Relaxed structures from a DFT study of amorphous CaSi; melt-quenched

They can include metastable forms, forms that only their symmetry keeps from distorting, and reference structures, such as a clean host or a free molecule. Many lattices were held, and may come from another functional. Learned potentials proposed many of the starting structures, and made any amorphous part.

A cell of the glass (70 Ca and 70 Si atoms), relaxed in PBEsol with its volume free:
140
Lattice="15.0748 0 0 0 15.0748 0 0 0 15.0748" pbc="T T T"
Si 2.544 0.921 0.061
Si 9.323 1.249 0.066
Ca 10.786 3.875 0.069
Ca 10.292 9.868 0.229
Ca 5.684 13.076 0.196
Si 7.748 3.306 0.367
Ca 3.286 3.987 0.415
Si 9.878 6.949 0.428
Si 4.165 6.902 0.484
Ca 0.658 11.595 0.544
Si 12.72 12.389 0.48
Ca 12.435 0.508 0.61
Si 0.468 14.767 0.598
Ca 13.135 6.793 0.754
Si 13.29 9.998 0.783
Si 7.939 11.287 1.077
Si 13.452 3.783 1.227
Si 0.582 4.909 1.299
Si 8.574 5.289 1.495
Ca 1.316 8.078 1.469
Ca 5.546 1.382 1.588
Ca 4.476 9.813 1.584
Ca 2.892 13.561 2.027
Ca 8.585 14.08 2.176
Ca 1.131 2.153 2.527
Si 11.897 9.05 2.457
Ca 5.931 5.285 2.596
Ca 7.886 8.331 2.632
Ca 9.183 2.42 2.79
Si 6.498 11.764 2.911
Si 12.296 2.486 2.978
Ca 10.74 6.172 3.132
Si 2.049 10.796 3.129
Ca 11.489 12.377 3.09
Si 11.563 0.208 3.359
Si 4.044 3.173 3.389
Si 8.764 11.189 3.384
Si 5.602 13.909 3.406
Ca 14.513 14.117 3.457
Ca 2.615 5.703 3.578
Ca 14.344 10.273 3.663
Ca 14.066 4.801 3.851
Si 13.179 7.646 3.859
Si 5.041 8.043 3.91
Si 7.151 0.528 4.095
Si 6.22 2.677 4.23
Si 2.639 8.735 4.239
Si 11.187 3.764 4.698
Ca 4.382 11.238 4.763
Ca 3.874 0.735 5.043
Ca 10.804 9.725 5.069
Si 1.301 3.312 5.206
Si 0.988 0.898 5.289
Si 6.542 6.762 5.262
Si 9.006 7.307 5.39
Si 12.282 14.239 5.38
Ca 8.427 4.422 5.464
Si 13.181 12.021 5.629
Ca 7.735 12.971 5.688
Ca 9.988 0.901 5.817
Ca 0.344 7.446 5.837
Ca 13.365 1.913 5.928
Ca 7.275 9.515 6.127
Ca 4.911 4.352 6.161
Ca 11.959 6.211 6.237
Si 2.114 5.094 6.65
Ca 1.394 10.82 6.617
Si 14.801 4.585 6.809
Ca 3.944 7.718 6.827
Ca 6.701 1.127 6.873
Si 10.951 3.555 7.067
Ca 14.856 13.972 7.195
Si 9.941 8.228 7.462
Si 4.94 10.745 7.559
Ca 11.076 13.127 7.66
Si 9.583 10.571 7.763
Ca 1.616 2.336 8.042
Ca 12.704 9.903 8.02
Ca 3.77 13.387 8.036
Si 4.18 1.059 8.127
Si 7.257 3.609 8.074
Ca 7.592 6.48 8.089
Si 8.497 14.404 8.243
Si 0.456 8.724 8.388
Si 3.376 4.895 8.711
Si 5.001 3.139 8.849
Si 5.906 8.947 8.833
Ca 9.63 1.932 9.013
Ca 13.2 3.374 9.047
Ca 7.308 11.815 9.239
Si 12.254 0.344 9.284
Si 14.508 0.857 9.353
Ca 0.747 5.912 9.422
Ca 10.948 6.373 9.443
Ca 3.092 9.576 9.682
Si 0.03 10.666 9.652
Si 1.705 12.299 9.721
Si 10.729 11.259 9.842
Ca 6.4 0.465 10.062
Si 1.175 14.583 10.077
Si 3.258 0.583 10.349
Si 7.904 4.048 10.32
Ca 8.619 8.878 10.28
Ca 13.722 13.05 10.448
Ca 5.28 6.397 10.718
Si 11.509 9.272 10.887
Ca 9.92 14.053 10.902
Si 5.801 9.762 11.045
Si 5.74 3.205 11.093
Si 13.214 5.563 11.092
Ca 14.303 8.284 11.178
Si 8.596 6.052 11.294
Ca 2.592 3.556 11.422
Si 2.415 7.339 11.631
Ca 4.535 12.475 11.603
Ca 10.896 3.74 11.692
Si 14.487 3.69 11.833
Ca 13.251 0.909 12.08
Si 10.031 10.856 12.125
Ca 1.35 10.545 12.442
Si 7.139 13.966 12.582
Ca 7.954 2.314 12.718
Ca 11.074 7.094 12.811
Ca 12.887 10.936 12.969
Ca 1.788 14.06 13.018
Ca 4.73 1.047 13.103
Si 5.005 4.143 13.081
Si 10.656 1.154 13.208
Ca 7.327 10.881 13.182
Si 3.61 6.094 13.319
Ca 4.19 8.96 13.364
Si 13.005 4.797 13.46
Ca 0.564 6.085 13.532
Si 14.111 13.528 13.918
Ca 7.109 6.092 14.066
Si 14.613 8.914 14.21
Ca 9.814 13.373 14.169
Si 3.352 11.681 14.302
Ca 0.188 2.624 14.384
Si 7.296 0.165 14.62

A cell of the glass (70 Ca and 70 Si atoms), relaxed in PBEsol with its volume free:
140
Lattice="15.1036 0 0 0 15.1036 0 0 0 15.1036" pbc="T T T"
Ca 0.431 13.575 0.207
Ca 10.31 5.588 0.273
Si 9.109 2.775 0.585
Ca 4.497 8.575 0.59
Ca 4.07 2.461 1.033
Si 6.923 3.49 1.133
Si 1.322 1.275 1.197
Si 13.994 10.227 1.236
Si 3.555 5.663 1.48
Ca 7.306 11.651 1.547
Si 12.943 6.132 1.618
Si 14.212 0.892 2.012
Ca 11.405 1.806 1.961
Ca 7.612 7.884 1.966
Si 9.889 13.816 2.072
Ca 0.808 7.296 2.229
Ca 12.735 13.047 2.178
Ca 7.695 0.8 2.262
Ca 3.454 14.326 2.301
Si 3.806 11.497 2.355
Ca 11.358 8.89 2.498
Ca 14.511 3.776 2.555
Si 2.881 9.389 2.828
Ca 8.961 4.367 3.043
Si 5.344 9.769 3.095
Si 2.306 4.657 3.177
Ca 0.722 11.449 3.209
Si 0.264 14.379 3.29
Si 9.934 11.736 3.37
Ca 5.381 4.091 3.569
Si 8.084 13.376 3.628
Si 5.289 0.991 3.843
Ca 4.281 7.161 4.112
Si 9.514 7.252 4.086
Ca 2.342 1.823 4.175
Ca 11.896 5.552 4.311
Si 7.31 6.356 4.387
Ca 5.574 12.282 4.74
Si 10.467 2.52 4.796
Ca 10.654 14.594 4.808
Si 13.774 13.438 4.944
Ca 13.71 1.346 5.073
Ca 7.567 9.254 5.383
Si 11.122 8.27 5.582
Si 8.915 12.303 5.589
Si 4.219 14.848 5.597
Ca 2.675 10.286 5.666
Ca 14.237 8.628 5.785
Ca 11.742 11.266 5.878
Si 5.076 2.004 5.972
Si 1.925 7.295 5.957
Ca 7.744 3.301 6.071
Si 14.831 11.582 6.073
Ca 1.416 14.085 6.075
Si 6.106 5.749 6.229
Ca 7.193 14.908 6.214
Ca 15.033 4.909 6.391
Ca 3.551 4.421 6.671
Si 1.209 2.22 6.831
Si 9.843 1.53 6.968
Ca 9.176 6.36 6.956
Si 12.281 6.645 7.015
Ca 11.756 3.7 7.188
Si 5.158 10.577 7.241
Ca 4.546 7.804 7.648
Si 14.092 2.28 7.906
Si 1.47 8.703 7.926
Ca 13.483 14.066 7.851
Ca 8.044 11.203 8.089
Si 1.883 6.301 8.224
Ca 4.362 13.113 8.231
Ca 9.843 14.061 8.2
Ca 3.53 1.109 8.307
Si 7.361 8.306 8.573
Si 0.613 0.77 8.684
Si 9.29 3.318 8.671
Si 3.195 10.287 8.666
Ca 10.852 8.84 8.796
Si 11.546 11.737 8.849
Ca 6.732 5.087 9.003
Si 1.387 13.53 9.009
Ca 14.339 7.023 9.123
Ca 14.737 10.86 9.083
Si 7.092 13.75 9.299
Ca 1.376 3.648 9.531
Si 13.643 3.958 9.49
Si 3.804 5.785 9.542
Ca 7.009 1.652 9.574
Si 4.372 3.5 9.849
Ca 11.313 5.494 9.953
Si 8.798 6.984 9.984
Si 11.952 13.662 10.186
Ca 5.666 10.567 10.31
Ca 11.486 1.763 10.533
Si 8.322 9.32 10.584
Ca 2.455 8.175 10.728
Si 2.735 14.568 10.792
Si 0.838 1.013 11.008
Si 12.638 7.951 11.224
Ca 9.098 12.587 11.212
Ca 6.127 7.227 11.434
Ca 2.457 11.683 11.383
Si 5.861 3.802 11.716
Ca 12.098 10.851 11.659
Si 14.826 8.513 11.827
Ca 14.579 13.711 11.761
Ca 5.704 14.009 11.882
Ca 8.685 4.519 12.13
Ca 3.661 1.805 12.197
Ca 14.303 5.406 12.193
Ca 3.107 4.988 12.257
Si 14.94 10.847 12.294
Si 0.894 2.858 12.446
Ca 10.089 7.705 12.387
Si 11.545 14.186 12.388
Si 4.232 9.793 12.901
Si 11.624 4.535 12.977
Si 3.82 7.505 13.178
Si 2.687 14.181 13.247
Ca 7.276 9.756 13.464
Ca 6.935 1.91 13.781
Si 10.454 2.574 13.761
Si 7.618 12.53 13.781
Si 1.245 0.946 13.907
Ca 13.428 1.598 13.962
Si 7.975 7.06 14.278
Si 13.566 11.283 14.251
Si 12.701 13.498 14.303
Si 4.562 0.081 14.426
Ca 12.932 8.189 14.37
Ca 1.391 9.562 14.418
Ca 5.656 5.418 14.53
Ca 9.663 14.875 14.457
Ca 4.535 12.161 14.587
Si 2.298 6.668 14.739
Si 13.214 4.605 14.917
Ca 10.45 11.467 15.008
Si 6.671 14.287 15.005
Ca 1.164 4.047 15.052
Si 9.675 8.618 15.054

A cell of the glass (70 Ca and 70 Si atoms), relaxed in PBEsol with its volume free:
140
Lattice="15.1476 0 0 0 15.1476 0 0 0 15.1476" pbc="T T T"
Ca 8.739 6.1 0.313
Si 7.63 9.277 0.445
Ca 0.937 0.059 0.609
Si 4.112 1.5 0.633
Si 9.825 3.207 0.559
Si 13.451 14.006 0.86
Ca 5.144 6.721 1.031
Si 2.459 12.343 1.143
Ca 12.232 5.316 1.206
Ca 6.755 3.22 1.287
Ca 6.597 14.826 1.321
Ca 12.168 1.492 1.416
Si 14.716 3.146 1.465
Si 13.457 10.115 1.506
Ca 5.142 10.676 1.466
Ca 1.485 9.324 1.608
Ca 10.699 8.837 1.684
Si 9.079 1.297 1.831
Ca 2.58 3.827 1.868
Ca 11.4 12.262 2.04
Si 8.355 10.945 2.288
Si 13.529 7.985 2.521
Si 2.768 0.953 2.622
Ca 0.092 5.848 2.872
Si 4.863 1.835 2.961
Si 7.793 5.238 3.092
Si 2.816 7.141 3.085
Ca 15.066 12.285 3.143
Si 9.892 6.361 3.178
Ca 7.668 8.188 3.29
Si 2.933 11.58 3.333
Si 13.038 14.458 3.275
Si 4.914 8.22 3.418
Si 7.449 12.985 3.407
Ca 10.272 3.472 3.481
Si 13.311 3.614 3.45
Ca 0.092 1.411 3.781
Ca 5.199 5.272 4.22
Si 3.033 9.372 4.201
Ca 4.407 13.994 4.184
Ca 7.282 2.172 4.332
Ca 10.036 14.782 4.333
Si 2.299 5.316 4.544
Ca 5.808 10.716 4.653
Si 12.452 12.623 4.775
Ca 12.271 6.026 4.9
Si 10.095 8.118 4.926
Ca 12.86 9.464 4.881
Ca 9.433 11.137 5.03
Ca 3.288 2.604 5.365
Si 6.951 13.145 5.825
Ca 8.511 5.653 5.917
Ca 1.167 7.853 5.924
Si 9.664 2.14 6
Si 14.231 11.688 6.041
Si 8.114 8.65 6.249
Ca 2.2 11.387 6.182
Ca 12.744 1.809 6.307
Ca 4.811 7.956 6.332
Si 7.946 0.331 6.384
Ca 0.19 4.592 6.529
Si 0.732 1.764 6.575
Si 3.137 5.514 6.711
Si 4.974 12.354 6.901
Si 8.987 13.407 7.031
Si 5.412 4.946 7.089
Ca 0.076 14.151 7.136
Si 13.635 7.197 7.16
Si 10.627 3.718 7.438
Si 2.459 0.708 7.804
Ca 7.34 3.022 7.837
Ca 11.808 12.525 7.848
Ca 5.532 0.036 7.902
Ca 10.748 7.993 7.871
Ca 7.311 10.778 8.012
Si 3.101 13.584 8.049
Ca 14.462 9.974 8.409
Ca 10.092 0.602 8.554
Si 2.43 9.644 8.64
Ca 3.478 3.288 8.671
Si 9.49 5.248 8.838
Ca 6.985 6.913 8.867
Si 13.037 15.069 8.932
Si 4.767 9.006 9.012
Si 14.735 7.056 9.223
Ca 12.5 4.913 9.269
Ca 2.608 6.806 9.341
Si 1.919 11.851 9.261
Si 9.009 12.876 9.3
Si 0.373 4.861 9.446
Ca 0.137 1.941 9.595
Ca 4.856 12.109 9.855
Si 5.926 1.828 10.247
Si 12.387 1.831 10.19
Si 11.877 8.983 10.577
Ca 3.278 0.335 10.652
Si 12.648 11.231 10.66
Ca 15.073 13.362 10.701
Ca 8.599 3.136 10.845
Si 6.308 9.547 10.769
Si 4.923 7.515 10.902
Si 2.035 4.342 11.063
Ca 9.333 10.584 11.054
Ca 11.245 13.848 11.106
Ca 7.629 14.701 11.099
Ca 5.106 4.534 11.412
Ca 9.741 7.094 11.426
Ca 14.826 9.146 11.501
Ca 3.191 9.808 11.566
Si 10.689 1.453 11.72
Ca 14.556 5.129 12.224
Si 12.556 7.329 12.251
Si 7.891 5.235 12.523
Si 13.229 12.502 12.652
Si 1.321 15.015 12.815
Ca 13.521 0.495 13.12
Ca 11.099 4.139 13.172
Ca 6.524 7.776 13.241
Ca 5.828 1.605 13.273
Ca 5.939 11.037 13.347
Ca 1.683 2.7 13.512
Ca 2.67 6.281 13.469
Ca 11.99 10.103 13.618
Si 6.784 13.798 13.689
Si 1.513 9.107 13.811
Si 8.241 3.309 13.922
Si 9.277 9.051 13.852
Ca 9.441 0.506 14.149
Ca 3.75 13.892 14.094
Si 6.315 4.957 14.229
Si 11.084 7.262 14.161
Si 13.729 3.28 14.436
Si 3.001 11.005 14.366
Si 11.742 13.262 14.393
Si 3.831 8.806 14.549
Si 4.235 3.879 14.626
Ca 0.016 11.868 14.639
Ca 8.942 12.02 14.735
Ca 14.169 7.737 14.831
Si 0.195 4.962 15.135

A cell of the glass (96 Ca and 96 Si atoms), relaxed in PBEsol with the lattice free:
192
Lattice="-4.4792 -10.6532 -11.5986 -4.4781 -10.6553 11.6001 -15.6745 5.3268 -0.0014" pbc="T T T"
Ca -8.957 -9.175 -10.632
Si -17.915 -6.068 -10.633
Ca -8.959 -12.132 -8.7
Si -11.196 -9.912 -8.699
Si -6.718 -9.913 -8.699
Ca -20.155 -6.806 -8.7
Ca -15.676 -6.805 -8.7
Ca -11.198 -6.805 -8.7
Si -17.914 -4.586 -8.7
Si -13.435 -4.584 -8.7
Ca -6.718 -14.502 -6.765
Si -15.676 -11.395 -6.766
Si -11.197 -11.395 -6.766
Si -6.719 -11.396 -6.766
Ca -17.914 -9.175 -6.766
Ca -13.435 -9.175 -6.766
Ca -8.957 -9.175 -6.766
Ca -4.479 -9.176 -6.765
Si -17.915 -6.069 -6.767
Si -13.437 -6.068 -6.767
Si -8.958 -6.068 -6.767
Si -4.48 -6.069 -6.766
Ca -15.675 -3.848 -6.766
Ca -11.196 -3.848 -6.766
Si -8.956 -15.24 -4.831
Ca -17.915 -12.133 -4.833
Ca -13.436 -12.132 -4.833
Ca -8.958 -12.133 -4.833
Si -20.152 -9.913 -4.833
Si -15.674 -9.912 -4.833
Si -11.195 -9.912 -4.833
Si -6.718 -9.913 -4.832
Ca -20.155 -6.806 -4.834
Ca -15.676 -6.806 -4.834
Ca -11.197 -6.805 -4.834
Ca -6.719 -6.806 -4.834
Si -17.914 -4.586 -4.833
Si -13.435 -4.585 -4.833
Si -8.957 -4.585 -4.833
Si -4.478 -4.586 -4.833
Ca -17.915 -1.479 -4.835
Ca -13.436 -1.478 -4.834
Si -13.436 -16.722 -2.899
Si -8.958 -16.723 -2.899
Ca -15.674 -14.502 -2.899
Ca -11.195 -14.502 -2.898
Ca -6.717 -14.503 -2.898
Si -20.154 -11.396 -2.9
Si -15.675 -11.395 -2.9
Si -11.197 -11.395 -2.899
Si -6.719 -11.396 -2.899
Ca -17.913 -9.176 -2.899
Ca -13.435 -9.175 -2.899
Ca -8.957 -9.175 -2.899
Ca -4.478 -9.175 -2.899
Si -17.915 -6.069 -2.9
Si -13.436 -6.068 -2.9
Si -8.958 -6.069 -2.9
Si -4.48 -6.069 -2.9
Ca -15.674 -3.849 -2.9
Ca -11.196 -3.848 -2.9
Ca -6.717 -3.848 -2.9
Ca -2.239 -3.849 -2.9
Si -15.676 -0.742 -2.901
Si -11.197 -0.741 -2.901
Ca -13.435 1.479 -2.9
Ca -15.676 -17.46 -0.967
Ca -11.197 -17.46 -0.966
Si -22.392 -15.24 -0.966
Si -17.914 -15.239 -0.966
Si -13.435 -15.24 -0.966
Si -8.956 -15.24 -0.965
Ca -22.393 -12.134 -0.967
Ca -17.915 -12.133 -0.967
Ca -13.436 -12.133 -0.967
Ca -8.958 -12.133 -0.966
Si -20.152 -9.913 -0.966
Si -15.674 -9.913 -0.966
Si -11.195 -9.913 -0.966
Si -6.717 -9.913 -0.965
Ca -20.154 -6.806 -0.967
Ca -15.675 -6.806 -0.967
Ca -11.197 -6.806 -0.967
Ca -6.719 -6.806 -0.967
Si -17.913 -4.586 -0.967
Si -13.434 -4.585 -0.967
Si -8.956 -4.586 -0.966
Si -4.478 -4.586 -0.966
Ca -17.915 -1.479 -0.968
Ca -13.436 -1.479 -0.968
Ca -8.958 -1.479 -0.968
Ca -4.479 -1.479 -0.968
Si -15.674 0.741 -0.968
Si -11.196 0.742 -0.967
Si -6.717 0.742 -0.967
Ca -15.676 3.848 -0.969
Ca -8.957 -19.83 0.968
Si -17.915 -16.723 0.967
Si -13.436 -16.723 0.967
Si -8.958 -16.723 0.968
Ca -20.153 -14.503 0.967
Ca -15.674 -14.503 0.967
Ca -11.196 -14.503 0.968
Ca -6.717 -14.503 0.968
Si -20.154 -11.396 0.967
Si -15.675 -11.396 0.967
Si -11.197 -11.396 0.967
Si -6.719 -11.396 0.967
Ca -17.913 -9.176 0.967
Ca -13.435 -9.176 0.967
Ca -8.956 -9.175 0.968
Ca -4.478 -9.176 0.968
Si -17.914 -6.069 0.966
Si -13.436 -6.069 0.967
Si -8.957 -6.069 0.967
Si -4.479 -6.069 0.967
Ca -15.674 -3.849 0.967
Ca -11.195 -3.849 0.967
Ca -6.717 -3.849 0.967
Ca -2.239 -3.849 0.967
Si -15.675 -0.742 0.966
Si -11.197 -0.741 0.966
Si -6.718 -0.742 0.966
Si -2.24 -0.742 0.966
Ca -13.435 1.478 0.966
Ca -8.956 1.479 0.966
Ca -11.197 -17.461 2.9
Si -13.435 -15.24 2.9
Si -8.956 -15.24 2.901
Ca -22.393 -12.134 2.9
Ca -17.915 -12.134 2.9
Ca -13.436 -12.133 2.9
Ca -8.958 -12.133 2.9
Si -20.152 -9.913 2.9
Si -15.674 -9.913 2.9
Si -11.195 -9.913 2.901
Si -6.717 -9.913 2.901
Ca -20.154 -6.807 2.899
Ca -15.675 -6.806 2.899
Ca -11.197 -6.806 2.9
Ca -6.718 -6.806 2.9
Si -17.913 -4.586 2.9
Si -13.434 -4.585 2.9
Si -8.955 -4.586 2.9
Si -4.477 -4.586 2.9
Ca -17.914 -1.48 2.898
Ca -13.436 -1.479 2.899
Ca -8.958 -1.479 2.899
Si -15.674 0.741 2.899
Si -11.195 0.742 2.899
Ca -11.196 -14.503 4.834
Ca -6.717 -14.503 4.835
Si -20.154 -11.397 4.833
Si -15.675 -11.396 4.833
Si -11.197 -11.396 4.833
Si -6.718 -11.396 4.834
Ca -17.913 -9.176 4.833
Ca -13.435 -9.176 4.834
Ca -8.956 -9.176 4.834
Ca -4.478 -9.176 4.834
Si -17.914 -6.07 4.832
Si -13.436 -6.069 4.833
Si -8.957 -6.069 4.833
Si -4.479 -6.069 4.834
Ca -15.674 -3.849 4.833
Ca -11.195 -3.849 4.833
Ca -6.716 -3.849 4.834
Si -15.675 -0.742 4.832
Ca -13.436 -12.134 6.766
Ca -8.958 -12.134 6.766
Si -20.152 -9.914 6.766
Si -15.674 -9.913 6.767
Si -11.195 -9.913 6.767
Si -6.717 -9.913 6.767
Ca -20.154 -6.807 6.765
Ca -15.675 -6.806 6.766
Ca -11.197 -6.806 6.766
Ca -6.718 -6.806 6.766
Si -17.913 -4.587 6.766
Si -13.434 -4.586 6.766
Si -8.955 -4.586 6.767
Ca -17.914 -1.48 6.765
Si -11.197 -11.397 8.7
Si -6.718 -11.397 8.7
Ca -13.434 -9.177 8.7
Ca -8.956 -9.176 8.7
Ca -4.478 -9.177 8.701
Si -17.914 -6.07 8.699
Si -13.436 -6.069 8.699
Ca -15.674 -3.85 8.699
Si -6.717 -9.914 10.633
Ca -15.675 -6.807 10.632
